Relaxed structures from a DFT study of an adlayer of RuCp on Ru(0001)

They can include metastable forms and reference structures, such as a clean host or a free molecule. Learned potentials proposed many of the starting structures, and made any amorphous part.

A slab (C35H35Ru107), relaxed in rev-vdW-DF2 with the first 50 atoms held:
177
Lattice="13.5531 0 0 -6.7765 11.7373 0 0 0 27.5" pbc="T T F"
Ru 0 1.565 6
Ru 2.711 1.565 6
Ru 5.421 1.565 6
Ru 8.132 1.565 6
Ru 10.842 1.565 6
Ru -1.355 3.912 6
Ru 1.355 3.912 6
Ru 4.066 3.912 6
Ru 6.777 3.912 6
Ru 9.487 3.912 6
Ru -2.711 6.26 6
Ru 0 6.26 6
Ru 2.711 6.26 6
Ru 5.421 6.26 6
Ru 8.132 6.26 6
Ru -4.066 8.607 6
Ru -1.355 8.607 6
Ru 1.355 8.607 6
Ru 4.066 8.607 6
Ru 6.776 8.607 6
Ru -5.421 10.955 6
Ru -2.711 10.955 6
Ru 0 10.955 6
Ru 2.711 10.955 6
Ru 5.421 10.955 6
Ru 1.355 0.782 8.138
Ru 4.066 0.782 8.138
Ru 6.777 0.782 8.138
Ru 9.487 0.782 8.138
Ru 12.198 0.782 8.138
Ru 0 3.13 8.138
Ru 2.711 3.13 8.138
Ru 5.421 3.13 8.138
Ru 8.132 3.13 8.138
Ru 10.843 3.13 8.138
Ru -1.355 5.477 8.138
Ru 1.355 5.477 8.138
Ru 4.066 5.477 8.138
Ru 6.777 5.477 8.138
Ru 9.487 5.477 8.138
Ru -2.711 7.825 8.138
Ru 0 7.825 8.138
Ru 2.711 7.825 8.138
Ru 5.421 7.825 8.138
Ru 8.132 7.825 8.138
Ru -4.066 10.172 8.138
Ru -1.355 10.172 8.138
Ru 1.355 10.172 8.138
Ru 4.066 10.172 8.138
Ru 6.777 10.172 8.138
Ru 10.84 1.551 10.24
Ru 9.493 3.917 10.249
Ru 2.687 10.959 10.23
Ru 5.439 10.956 10.248
Ru 0.001 1.567 10.264
Ru 2.706 1.576 10.277
Ru 5.413 1.556 10.274
Ru 8.125 1.575 10.259
Ru -1.363 3.909 10.255
Ru 1.356 3.921 10.277
Ru 4.077 3.9 10.295
Ru 6.784 3.917 10.27
Ru -2.711 6.262 10.306
Ru -0.002 6.261 10.259
Ru 2.723 6.26 10.297
Ru 5.411 6.261 10.276
Ru 8.135 6.273 10.267
Ru -4.061 8.595 10.265
Ru -1.344 8.592 10.268
Ru 1.378 8.606 10.279
Ru 4.067 8.601 10.279
Ru 6.761 8.614 10.275
Ru -2.715 10.944 10.271
Ru 0.004 10.95 10.278
Ru -5.423 10.951 10.286
Ru 1.355 0.784 12.344
Ru 6.779 0.778 12.337
Ru 9.47 0.776 12.292
Ru 12.183 0.804 12.301
Ru -0.011 3.145 12.331
Ru 8.136 3.145 12.329
Ru 10.854 3.161 12.327
Ru 1.362 5.493 12.342
Ru 6.782 5.502 12.332
Ru -4.071 10.164 12.332
Ru -1.361 10.161 12.334
Ru 1.375 10.158 12.322
Ru 4.053 10.335 12.344
Ru 4.011 0.722 12.412
Ru 5.494 3.086 12.432
Ru 4.077 5.425 12.382
Ru -0.03 7.795 12.353
Ru 2.733 7.817 12.39
Ru 5.487 7.808 12.405
Ru 8.18 7.783 12.364
Ru 6.734 10.18 12.351
Ru 2.699 3.175 12.455
Ru -1.366 5.42 12.468
Ru 9.454 5.495 12.486
Ru -2.652 7.839 12.488
Ru 4.339 9.138 14.308
Ru 5.298 1.264 14.505
Ru 2.636 1.645 14.517
Ru 4.286 3.711 14.541
H 10.345 1.601 14.613
Ru 10.684 4.62 14.569
Ru -1.253 6.78 14.58
Ru -3.892 7.077 14.579
H 1.088 11.348 14.603
H -0.134 0.326 14.668
H 1.448 5.419 14.72
H 4.426 6.699 14.715
H 1.47 8.129 14.725
H 7.169 8.76 14.703
H -1.258 9.959 14.701
H -0.033 3.038 14.787
H 8.086 3.08 14.754
H 6.792 5.374 14.78
H -3.998 10.071 14.794
C 0.578 0.916 15.249
C 10.206 2.482 15.241
C -1.027 10.888 15.237
C 0.213 11.606 15.202
C 0.622 2.345 15.323
C 9.014 3.269 15.305
C 5.89 5.113 15.344
C 4.633 5.796 15.289
C 0.778 6.072 15.293
C 0.786 7.504 15.296
C 8.04 8.474 15.291
C -4.264 9.171 15.357
H 10.926 0.035 15.683
C 4.176 10.716 15.923
H 2.011 10.126 15.963
C 3.054 9.849 16.062
C 1.555 0.401 16.152
C 6.921 0.928 16.153
C 11.139 3.011 16.181
C 3.754 5.173 16.225
C -0.192 5.637 16.243
C 8.105 7.384 16.212
C 5.353 9.947 16.184
H 6.369 10.322 16.186
C -1.865 11.528 16.197
C 1.612 2.704 16.28
C 5.773 4.058 16.288
C 9.212 4.277 16.293
C -0.167 7.948 16.26
C -3.446 8.523 16.325
H 7.737 1.599 16.403
H -1.44 2.592 16.413
H 7.303 6.683 16.419
C 3.541 8.556 16.428
H -5.045 11.09 16.37
H -0.41 4.609 16.499
H 2.75 5.503 16.465
C 4.953 8.621 16.521
H -0.344 8.982 16.542
H -2.857 11.206 16.483
H 6.56 3.371 16.569
H 1.843 3.711 16.595
H 8.466 4.988 16.617
H 2.925 7.688 16.63
H -2.458 8.84 16.626
C 5.633 0.887 16.755
C 2.202 1.505 16.776
C 4.45 4.085 16.82
C 10.527 4.128 16.82
C -0.781 6.796 16.831
C -4.17 7.412 16.841
H 5.609 7.804 16.791
H 2.973 1.44 17.537
H 5.278 1.546 17.541
H 4.058 3.419 17.583
H -2.584 4.728 17.61
H -3.822 6.726 17.608
H -1.535 6.798 17.613

A slab (C35H35Ru107), relaxed in rev-vdW-DF2 with the first 50 atoms held:
177
Lattice="13.5531 0 0 -6.7765 11.7373 0 0 0 27.5" pbc="T T F"
Ru 0 1.565 6
Ru 2.711 1.565 6
Ru 5.421 1.565 6
Ru 8.132 1.565 6
Ru 10.842 1.565 6
Ru -1.355 3.912 6
Ru 1.355 3.912 6
Ru 4.066 3.912 6
Ru 6.777 3.912 6
Ru 9.487 3.912 6
Ru -2.711 6.26 6
Ru 0 6.26 6
Ru 2.711 6.26 6
Ru 5.421 6.26 6
Ru 8.132 6.26 6
Ru -4.066 8.607 6
Ru -1.355 8.607 6
Ru 1.355 8.607 6
Ru 4.066 8.607 6
Ru 6.776 8.607 6
Ru -5.421 10.955 6
Ru -2.711 10.955 6
Ru 0 10.955 6
Ru 2.711 10.955 6
Ru 5.421 10.955 6
Ru 1.355 0.782 8.138
Ru 4.066 0.782 8.138
Ru 6.777 0.782 8.138
Ru 9.487 0.782 8.138
Ru 12.198 0.782 8.138
Ru 0 3.13 8.138
Ru 2.711 3.13 8.138
Ru 5.421 3.13 8.138
Ru 8.132 3.13 8.138
Ru 10.843 3.13 8.138
Ru -1.355 5.477 8.138
Ru 1.355 5.477 8.138
Ru 4.066 5.477 8.138
Ru 6.777 5.477 8.138
Ru 9.487 5.477 8.138
Ru -2.711 7.825 8.138
Ru 0 7.825 8.138
Ru 2.711 7.825 8.138
Ru 5.421 7.825 8.138
Ru 8.132 7.825 8.138
Ru -4.066 10.172 8.138
Ru -1.355 10.172 8.138
Ru 1.355 10.172 8.138
Ru 4.066 10.172 8.138
Ru 6.777 10.172 8.138
Ru 10.843 1.548 10.237
Ru 9.493 3.913 10.245
Ru 2.691 10.956 10.244
Ru 5.444 10.956 10.236
Ru 0.001 1.568 10.261
Ru 2.709 1.574 10.28
Ru 5.414 1.556 10.28
Ru 8.124 1.571 10.263
Ru -1.364 3.908 10.253
Ru 1.352 3.92 10.275
Ru 4.074 3.899 10.297
Ru 6.782 3.917 10.274
Ru -2.711 6.262 10.301
Ru -0.002 6.262 10.257
Ru 2.724 6.254 10.28
Ru 5.412 6.265 10.289
Ru 8.136 6.269 10.26
Ru -4.065 8.595 10.258
Ru -1.349 8.591 10.269
Ru 1.374 8.609 10.274
Ru 4.065 8.599 10.281
Ru 6.756 8.608 10.276
Ru -2.711 10.942 10.274
Ru 0.007 10.948 10.288
Ru -5.42 10.951 10.28
Ru 1.356 0.781 12.341
Ru 6.774 0.779 12.346
Ru 9.483 0.783 12.296
Ru 12.183 0.795 12.298
Ru -0.01 3.147 12.333
Ru 8.126 3.151 12.327
Ru 10.847 3.164 12.323
Ru 1.36 5.486 12.336
Ru 6.783 5.498 12.332
Ru 8.182 7.777 12.342
Ru 1.397 10.146 12.347
Ru -4.049 10.165 12.328
Ru -1.353 10.155 12.335
Ru 6.748 10.185 12.323
Ru 4.019 0.72 12.426
Ru 4.072 5.421 12.382
Ru -0.048 7.783 12.351
Ru 2.697 7.804 12.399
Ru 5.449 7.819 12.393
Ru 4.073 10.331 12.35
Ru 5.489 3.093 12.45
Ru 2.685 3.167 12.467
Ru -1.337 5.423 12.469
Ru 9.445 5.463 12.473
Ru -2.687 7.864 12.502
Ru 3.947 9.127 14.316
Ru 5.305 1.344 14.516
Ru 2.642 1.6 14.522
H 9.104 2.014 14.544
Ru 4.202 3.723 14.543
Ru 10.701 4.617 14.549
H -5.379 9.724 14.534
H 1.691 6.575 14.616
Ru -1.341 6.818 14.563
Ru -3.98 7.034 14.554
H 1.126 11.512 14.627
H -0.067 0.204 14.659
H 4.257 6.707 14.671
H -1.188 10.08 14.777
H -0.041 2.913 14.855
H 6.645 5.423 14.865
H 6.634 7.609 15.044
H 0.704 8.991 15.089
C 7.03 0.03 15.23
H 11.707 1.786 15.186
C 9.661 2.677 15.211
C -5.119 8.901 15.205
C 0.626 0.795 15.26
C 4.459 5.815 15.269
C 0.834 6.782 15.26
C -0.958 11.005 15.314
C 0.619 2.222 15.382
C 5.731 5.171 15.408
C 7.607 7.775 15.496
C 0.313 8.084 15.532
H 10.825 0.022 15.626
C 11.034 2.542 15.573
H 8.112 4.158 15.835
C 9.127 3.794 15.913
H -3.087 9.464 15.941
C 4.047 10.712 15.905
H 0.225 4.769 16.002
C 0.086 5.842 16.015
C -3.925 8.782 15.969
H 6.227 10.167 15.985
C 1.629 0.286 16.14
C 5.188 9.873 16.084
C 6.934 1.116 16.151
C 3.549 5.186 16.172
C 2.886 9.928 16.183
H 1.867 10.294 16.195
C 1.594 2.581 16.348
H 2.523 5.485 16.347
H -4.933 10.977 16.326
C -1.795 11.632 16.276
H 7.72 1.831 16.369
C 5.598 4.151 16.383
C 11.341 3.536 16.536
C 8.262 6.986 16.477
C -0.719 7.958 16.499
C 4.723 8.587 16.496
C 3.31 8.619 16.554
H -2.771 11.29 16.589
H 6.385 3.495 16.728
H 1.795 3.583 16.697
C 10.171 4.322 16.741
H 5.344 7.734 16.746
C 5.663 1.035 16.785
C 2.232 1.394 16.798
C 4.252 4.145 16.84
C -0.879 6.569 16.781
C -4.035 7.598 16.763
H 2.661 7.798 16.839
H 7.866 6.086 16.94
H -1.26 3.653 17.046
H -1.273 8.775 16.951
H 10.062 5.135 17.448
H -1.561 6.133 17.503
H -3.311 7.267 17.498
H 3.009 1.338 17.555
H 5.292 1.699 17.559
H 3.847 3.485 17.602

A slab (C40H40Ru108), relaxed in rev-vdW-DF2 with the first 50 atoms held:
188
Lattice="13.5531 0 0 -6.7765 11.7373 0 0 0 27.5" pbc="T T F"
Ru 0 1.565 6
Ru 2.711 1.565 6
Ru 5.421 1.565 6
Ru 8.132 1.565 6
Ru 10.842 1.565 6
Ru -1.355 3.912 6
Ru 1.355 3.912 6
Ru 4.066 3.912 6
Ru 6.777 3.912 6
Ru 9.487 3.912 6
Ru -2.711 6.26 6
Ru 0 6.26 6
Ru 2.711 6.26 6
Ru 5.421 6.26 6
Ru 8.132 6.26 6
Ru -4.066 8.607 6
Ru -1.355 8.607 6
Ru 1.355 8.607 6
Ru 4.066 8.607 6
Ru 6.776 8.607 6
Ru -5.421 10.955 6
Ru -2.711 10.955 6
Ru 0 10.955 6
Ru 2.711 10.955 6
Ru 5.421 10.955 6
Ru 1.355 0.782 8.138
Ru 4.066 0.782 8.138
Ru 6.777 0.782 8.138
Ru 9.487 0.782 8.138
Ru 12.198 0.782 8.138
Ru 0 3.13 8.138
Ru 2.711 3.13 8.138
Ru 5.421 3.13 8.138
Ru 8.132 3.13 8.138
Ru 10.843 3.13 8.138
Ru -1.355 5.477 8.138
Ru 1.355 5.477 8.138
Ru 4.066 5.477 8.138
Ru 6.777 5.477 8.138
Ru 9.487 5.477 8.138
Ru -2.711 7.825 8.138
Ru 0 7.825 8.138
Ru 2.711 7.825 8.138
Ru 5.421 7.825 8.138
Ru 8.132 7.825 8.138
Ru -4.066 10.172 8.138
Ru -1.355 10.172 8.138
Ru 1.355 10.172 8.138
Ru 4.066 10.172 8.138
Ru 6.777 10.172 8.138
Ru 2.71 10.933 10.246
Ru 8.133 1.549 10.273
Ru 0.005 1.574 10.267
Ru 2.733 1.569 10.259
Ru 5.446 1.565 10.265
Ru 10.839 1.558 10.264
Ru -1.351 3.909 10.263
Ru 1.351 3.923 10.268
Ru 4.066 3.931 10.266
Ru 6.79 3.915 10.283
Ru 9.478 3.909 10.279
Ru -2.716 6.253 10.278
Ru -0.008 6.254 10.292
Ru 2.711 6.26 10.295
Ru 5.427 6.264 10.267
Ru 8.118 6.252 10.278
Ru -4.059 8.614 10.275
Ru -1.358 8.594 10.276
Ru 1.347 8.592 10.256
Ru 4.076 8.601 10.278
Ru 6.779 8.623 10.273
Ru -2.724 10.942 10.268
Ru 5.434 10.949 10.264
Ru -5.418 10.97 10.277
Ru -0.011 10.954 10.272
Ru 4.16 0.761 12.347
Ru 9.523 0.767 12.349
Ru 12.204 0.8 12.319
Ru -0.006 3.124 12.331
Ru 10.845 3.105 12.338
Ru 2.708 3.175 12.329
Ru 1.232 10.112 12.335
Ru 4.133 10.15 12.328
Ru 6.788 0.764 12.394
Ru 1.369 0.869 12.392
Ru 5.403 3.117 12.35
Ru 8.146 3.057 12.384
Ru -1.493 5.377 12.395
Ru 1.421 5.436 12.38
Ru 6.832 5.42 12.421
Ru 4.051 5.474 12.38
Ru 9.455 5.494 12.376
Ru -2.697 7.8 12.35
Ru -0.006 7.874 12.427
Ru 2.707 7.867 12.371
Ru 5.452 7.91 12.422
Ru 8.134 7.86 12.35
Ru -1.361 10.151 12.39
Ru 6.786 10.194 12.378
Ru -4.12 10.141 12.464
H 5.64 3.65 14.32
Ru -0.226 6.224 14.261
Ru 5.392 6.358 14.317
Ru 2.609 10.757 14.321
H 2.662 7.545 14.373
Ru -2.874 10.92 14.417
Ru 8.706 1.438 14.531
Ru 3.152 1.629 14.451
Ru 7.941 6.439 14.496
H -2.79 7.448 14.62
Ru -5.407 11.457 14.574
H 5.173 11.548 14.742
H 10.305 3.736 14.755
C 4.828 3.128 14.877
H 3.197 4.641 14.894
C 2.687 8.542 14.87
H 0.955 3.692 15.09
H 4.853 8.929 15.055
C -3.681 7.257 15.223
H 0.522 8.946 15.248
H -4.806 9.172 15.15
C 3.589 3.714 15.293
H 7.681 4.1 15.255
H -1.651 8.95 15.328
C 9.694 3.118 15.411
C 3.852 9.199 15.366
C 6.061 11.548 15.374
H 5.839 1.26 15.486
C 8.825 8.164 15.542
C 1.554 9.187 15.464
C 4.997 1.925 15.611
H -0.238 1.987 15.601
C 0.528 4.574 15.561
H -0.193 11.169 15.607
C 8.296 3.31 15.68
H 6.44 9.361 15.723
H -1.608 4.004 15.848
H 2.302 5.957 15.812
C -0.015 0.954 15.851
H 10.249 5.175 15.915
C 1.24 5.774 15.905
C 9.622 6.046 15.923
C 6.695 10.389 15.937
C -0.828 4.747 15.952
C -1.893 9.762 16.03
C 10.122 1.965 16.148
H 11.127 1.556 16.174
C 3.05 2.928 16.343
H 5.736 7.133 16.305
C -0.934 10.806 16.318
C 2.033 10.12 16.431
C 3.449 10.15 16.353
C 3.908 1.803 16.534
C -0.953 6.05 16.515
C 5.012 6.327 16.541
C 0.322 6.666 16.514
C 7.993 7.544 16.523
C 7.89 2.313 16.608
C 1.008 0.496 16.742
C 8.473 6.231 16.742
C -5.826 10.822 16.81
C 9.004 1.487 16.89
H 2.154 3.168 16.908
H 6.35 4.525 16.86
H -1.849 6.507 16.921
H 0.544 7.634 16.948
H 4.116 10.782 16.934
H 6.903 2.216 17.048
H 7.167 8 17.058
H 1.393 10.68 17.099
C 5.503 5.113 17.191
H 3.294 7.656 17.217
H 3.8 1.002 17.26
H 1.667 1.118 17.331
C 3.859 6.739 17.343
C -2.605 9.522 17.278
H 8.039 5.501 17.418
H -3.352 8.752 17.445
H -5.148 10.199 17.386
H 9.02 0.663 17.595
C -1.093 11.2 17.64
H 6.229 0.257 18.151
C 4.664 4.79 18.23
C -2.121 10.396 18.234
C 3.65 5.806 18.333
H 4.746 3.909 18.867
H 2.857 5.84 19.08
H -2.455 10.46 19.269

A slab (C40H40Ru108), relaxed in rev-vdW-DF2 with the first 50 atoms held:
188
Lattice="13.5531 0 0 -6.7765 11.7373 0 0 0 27.5" pbc="T T F"
Ru 0 1.565 6
Ru 2.711 1.565 6
Ru 5.421 1.565 6
Ru 8.132 1.565 6
Ru 10.842 1.565 6
Ru -1.355 3.912 6
Ru 1.355 3.912 6
Ru 4.066 3.912 6
Ru 6.777 3.912 6
Ru 9.487 3.912 6
Ru -2.711 6.26 6
Ru 0 6.26 6
Ru 2.711 6.26 6
Ru 5.421 6.26 6
Ru 8.132 6.26 6
Ru -4.066 8.607 6
Ru -1.355 8.607 6
Ru 1.355 8.607 6
Ru 4.066 8.607 6
Ru 6.776 8.607 6
Ru -5.421 10.955 6
Ru -2.711 10.955 6
Ru 0 10.955 6
Ru 2.711 10.955 6
Ru 5.421 10.955 6
Ru 1.355 0.782 8.138
Ru 4.066 0.782 8.138
Ru 6.777 0.782 8.138
Ru 9.487 0.782 8.138
Ru 12.198 0.782 8.138
Ru 0 3.13 8.138
Ru 2.711 3.13 8.138
Ru 5.421 3.13 8.138
Ru 8.132 3.13 8.138
Ru 10.843 3.13 8.138
Ru -1.355 5.477 8.138
Ru 1.355 5.477 8.138
Ru 4.066 5.477 8.138
Ru 6.777 5.477 8.138
Ru 9.487 5.477 8.138
Ru -2.711 7.825 8.138
Ru 0 7.825 8.138
Ru 2.711 7.825 8.138
Ru 5.421 7.825 8.138
Ru 8.132 7.825 8.138
Ru -4.066 10.172 8.138
Ru -1.355 10.172 8.138
Ru 1.355 10.172 8.138
Ru 4.066 10.172 8.138
Ru 6.777 10.172 8.138
Ru 2.739 1.589 10.233
Ru 2.712 10.935 10.24
Ru 10.854 1.549 10.277
Ru 0.008 1.563 10.265
Ru 5.444 1.564 10.267
Ru 8.134 1.555 10.275
Ru -1.365 3.9 10.28
Ru 1.348 3.933 10.27
Ru 4.072 3.934 10.267
Ru 6.786 3.919 10.278
Ru 9.48 3.893 10.266
Ru -2.709 6.253 10.265
Ru -0.018 6.264 10.29
Ru 2.701 6.26 10.29
Ru 5.421 6.263 10.285
Ru 8.119 6.252 10.262
Ru -4.078 8.613 10.272
Ru -1.35 8.601 10.269
Ru 1.338 8.591 10.269
Ru 4.083 8.601 10.275
Ru 6.775 8.612 10.273
Ru -2.709 10.945 10.269
Ru -5.418 10.957 10.263
Ru -0.003 10.957 10.28
Ru 5.441 10.957 10.272
Ru 4.154 0.74 12.303
Ru 1.391 0.808 12.33
Ru -0.015 3.118 12.336
Ru 2.697 3.243 12.326
Ru 8.134 7.822 12.349
Ru 1.279 10.133 12.338
Ru -4.105 10.188 12.346
Ru 4.104 10.156 12.327
Ru 6.791 0.767 12.383
Ru 9.537 0.754 12.365
Ru 12.291 0.793 12.382
Ru 5.393 3.109 12.367
Ru 8.163 3.097 12.387
Ru 10.818 3.082 12.359
Ru -1.374 5.406 12.406
Ru 6.887 5.415 12.412
Ru 1.313 5.495 12.389
Ru 3.989 5.461 12.405
Ru 9.448 5.474 12.352
Ru -2.779 7.865 12.375
Ru 2.71 7.867 12.368
Ru 5.454 7.946 12.407
Ru -1.37 10.159 12.355
Ru 6.798 10.222 12.408
Ru -0.009 7.826 12.489
Ru 5.432 6.297 14.157
Ru 2.954 1.725 14.311
H 5.861 3.353 14.284
Ru -2.907 6.361 14.347
H 2.983 7.542 14.335
Ru 2.604 10.769 14.375
Ru 8.752 1.507 14.524
Ru -1.597 8.516 14.537
Ru 0.875 0.217 14.59
Ru -0.389 6.186 14.58
H -2.595 11.281 14.558
C 4.956 2.881 14.756
C 2.88 8.536 14.838
H 0.869 3.499 14.971
H 5.703 0.841 15.1
H 10.331 3.82 15.114
H 3.64 4.62 15.098
H 4.99 9.164 15.083
H 4.918 11.545 15.13
H 7.63 4.149 15.185
H 8.8 5.574 15.16
H 0.706 8.657 15.175
C -2.294 10.502 15.244
C 4.948 1.578 15.336
C 3.869 3.59 15.333
H 7.872 7.956 15.425
C 1.688 9.028 15.434
C 3.961 9.298 15.382
H -4.21 9.41 15.437
C 0.575 4.373 15.549
H 2.401 5.702 15.463
C 9.614 3.161 15.604
H -0.124 10.895 15.609
C 8.194 3.352 15.656
C -3.177 9.512 15.735
C 5.837 11.615 15.701
C 1.396 5.522 15.807
C -1.012 10.31 15.838
H 6.607 9.495 15.898
H -0.763 2.099 15.989
C 9.194 6.243 15.96
C -0.351 1.11 16.137
C 6.725 10.555 16.076
H -1.525 3.922 16.203
C -0.672 4.59 16.196
C 8.37 7.405 16.223
H 5.878 7.489 16.241
C 3.932 1.522 16.341
C 9.912 1.971 16.348
C 3.259 2.776 16.322
C 5.335 6.546 16.386
C 2.035 9.977 16.442
C 3.438 10.139 16.418
H 10.892 1.548 16.528
C 7.639 2.317 16.452
C 0.674 6.405 16.642
C -2.443 8.695 16.65
H 6.597 2.227 16.735
C -1.12 9.204 16.725
C 0.863 0.797 16.817
H 7.089 5.19 16.834
C -0.622 5.861 16.848
C -5.719 11.133 16.759
C 8.687 1.464 16.87
H 3.295 7.361 16.939
H 3.727 0.672 16.986
H 2.447 3.112 16.958
C 6.044 5.424 16.988
C 4.046 6.59 17.069
H 1.06 7.331 17.052
H 1.343 10.467 17.116
H 4.017 10.794 17.062
H -2.835 7.859 17.217
H -4.878 10.587 17.176
H 1.498 1.5 17.334
C 9.579 5.725 17.271
H -1.424 6.287 17.442
H -0.332 8.8 17.352
H 8.585 0.61 17.53
H 10.149 4.82 17.462
C 8.313 7.616 17.582
C 5.208 4.799 17.888
C 3.971 5.53 17.945
H 7.759 8.4 18.098
C 9.07 6.574 18.231
H 5.454 3.922 18.486
H 3.12 5.292 18.585
H 9.197 6.466 19.308

A slab (C40H40Ru108), relaxed in rev-vdW-DF2 with the first 50 atoms held:
188
Lattice="13.5531 0 0 -6.7765 11.7373 0 0 0 27.5" pbc="T T F"
Ru 0 1.565 6
Ru 2.711 1.565 6
Ru 5.421 1.565 6
Ru 8.132 1.565 6
Ru 10.842 1.565 6
Ru -1.355 3.912 6
Ru 1.355 3.912 6
Ru 4.066 3.912 6
Ru 6.777 3.912 6
Ru 9.487 3.912 6
Ru -2.711 6.26 6
Ru 0 6.26 6
Ru 2.711 6.26 6
Ru 5.421 6.26 6
Ru 8.132 6.26 6
Ru -4.066 8.607 6
Ru -1.355 8.607 6
Ru 1.355 8.607 6
Ru 4.066 8.607 6
Ru 6.776 8.607 6
Ru -5.421 10.955 6
Ru -2.711 10.955 6
Ru 0 10.955 6
Ru 2.711 10.955 6
Ru 5.421 10.955 6
Ru 1.355 0.782 8.138
Ru 4.066 0.782 8.138
Ru 6.777 0.782 8.138
Ru 9.487 0.782 8.138
Ru 12.198 0.782 8.138
Ru 0 3.13 8.138
Ru 2.711 3.13 8.138
Ru 5.421 3.13 8.138
Ru 8.132 3.13 8.138
Ru 10.843 3.13 8.138
Ru -1.355 5.477 8.138
Ru 1.355 5.477 8.138
Ru 4.066 5.477 8.138
Ru 6.777 5.477 8.138
Ru 9.487 5.477 8.138
Ru -2.711 7.825 8.138
Ru 0 7.825 8.138
Ru 2.711 7.825 8.138
Ru 5.421 7.825 8.138
Ru 8.132 7.825 8.138
Ru -4.066 10.172 8.138
Ru -1.355 10.172 8.138
Ru 1.355 10.172 8.138
Ru 4.066 10.172 8.138
Ru 6.777 10.172 8.138
Ru -0.007 1.571 10.248
Ru 2.745 1.59 10.236
Ru -5.421 10.934 10.243
Ru 2.71 10.938 10.242
Ru 5.429 1.569 10.286
Ru 8.13 1.553 10.279
Ru 10.846 1.551 10.269
Ru -1.366 3.903 10.282
Ru 1.351 3.931 10.269
Ru 4.066 3.923 10.275
Ru 6.78 3.917 10.277
Ru 9.484 3.898 10.267
Ru -2.702 6.252 10.27
Ru -0.016 6.264 10.296
Ru 2.7 6.256 10.288
Ru 5.42 6.262 10.291
Ru 8.127 6.254 10.26
Ru -4.076 8.612 10.27
Ru -1.35 8.604 10.269
Ru 1.342 8.596 10.271
Ru 4.084 8.596 10.275
Ru 6.771 8.603 10.276
Ru -2.707 10.958 10.265
Ru -0.003 10.965 10.279
Ru 5.436 10.953 10.265
Ru 1.353 0.77 12.245
Ru -0.011 3.1 12.339
Ru 8.138 7.829 12.349
Ru 1.287 10.144 12.342
Ru -4.103 10.184 12.335
Ru -1.367 10.18 12.344
Ru 4.107 10.151 12.323
Ru 4.13 0.765 12.378
Ru 6.765 0.778 12.4
Ru 9.54 0.753 12.367
Ru 12.283 0.79 12.37
Ru 5.427 3.145 12.359
Ru 8.153 3.096 12.379
Ru 10.825 3.088 12.354
Ru 2.697 3.228 12.4
Ru -1.372 5.401 12.426
Ru 3.972 5.431 12.419
Ru 6.896 5.401 12.4
Ru 1.319 5.495 12.392
Ru 9.464 5.487 12.361
Ru -2.777 7.863 12.372
Ru 2.713 7.864 12.367
Ru 5.454 7.909 12.412
Ru 6.793 10.207 12.39
Ru -0.002 7.844 12.479
Ru 5.421 6.197 14.155
Ru 2.877 1.742 14.273
H 3.03 7.563 14.339
Ru -2.836 6.404 14.367
Ru 2.649 10.785 14.384
Ru 0.74 0.446 14.532
Ru 8.654 1.489 14.501
Ru -1.585 8.585 14.519
H -2.458 11.447 14.543
Ru -0.313 6.251 14.566
C 2.935 8.559 14.841
H 0.756 3.468 14.954
H 7.772 4.245 14.954
H 5.056 9.171 15.127
H 4.84 11.503 15.066
H 5.285 1.493 15.212
H 10.425 3.632 15.205
H 8.875 5.62 15.198
H 0.758 8.697 15.157
C -2.193 10.631 15.202
H 4.127 3.928 15.256
H 2.525 5.463 15.317
H 7.974 8.048 15.421
C 1.739 9.063 15.426
C 4.017 9.306 15.402
C 8.207 3.426 15.518
C 0.566 4.375 15.523
H -4.166 9.642 15.497
H -0.023 10.971 15.502
C 12.502 -0.001 15.644
C 9.592 3.074 15.632
H -1.185 2.227 15.666
C 1.508 5.443 15.7
C -3.111 9.69 15.737
C -0.907 10.392 15.758
C -0.636 1.334 15.937
C 4.444 1.771 15.85
C 3.834 3.079 15.883
C 9.279 6.314 15.969
H 5.993 7.404 16.026
H 6.738 9.754 16.049
C 6.735 10.837 16.116
C -0.616 4.709 16.235
C 8.464 7.489 16.22
C 7.446 2.49 16.259
H -1.515 4.111 16.325
C 5.43 6.499 16.327
C 9.661 1.887 16.442
H 6.379 2.546 16.416
C 3.488 10.141 16.439
C 0.905 6.413 16.541
C 2.086 9.997 16.451
C 0.621 1.26 16.612
C -2.383 8.848 16.635
C -1.035 9.296 16.66
C -5.786 11.623 16.716
H 10.567 1.379 16.751
C 8.331 1.537 16.819
H 7.192 5.155 16.796
C -0.422 5.989 16.838
H 1.38 7.312 16.915
H 1.205 2.099 16.97
C 6.185 5.469 17.037
H 3.467 7.457 16.953
C 4.15 1.14 17.11
C 3.187 3.203 17.148
C 4.225 6.707 17.136
H 1.4 10.494 17.126
H 4.066 10.783 17.096
H -2.787 8.029 17.22
H -4.87 11.248 17.164
C 9.675 5.815 17.285
H -0.248 8.854 17.263
H 4.462 0.141 17.408
H 8.04 0.721 17.473
H 2.604 4.058 17.473
H 10.237 4.904 17.482
H -1.147 6.498 17.466
C 8.417 7.715 17.574
C 3.414 2.031 17.894
C 5.461 5.051 18.124
H 7.882 8.518 18.082
C 4.251 5.836 18.195
C 9.174 6.677 18.235
H 5.76 4.281 18.835
H 3.029 1.831 18.894
H 3.491 5.756 18.973
H 9.301 6.582 19.313
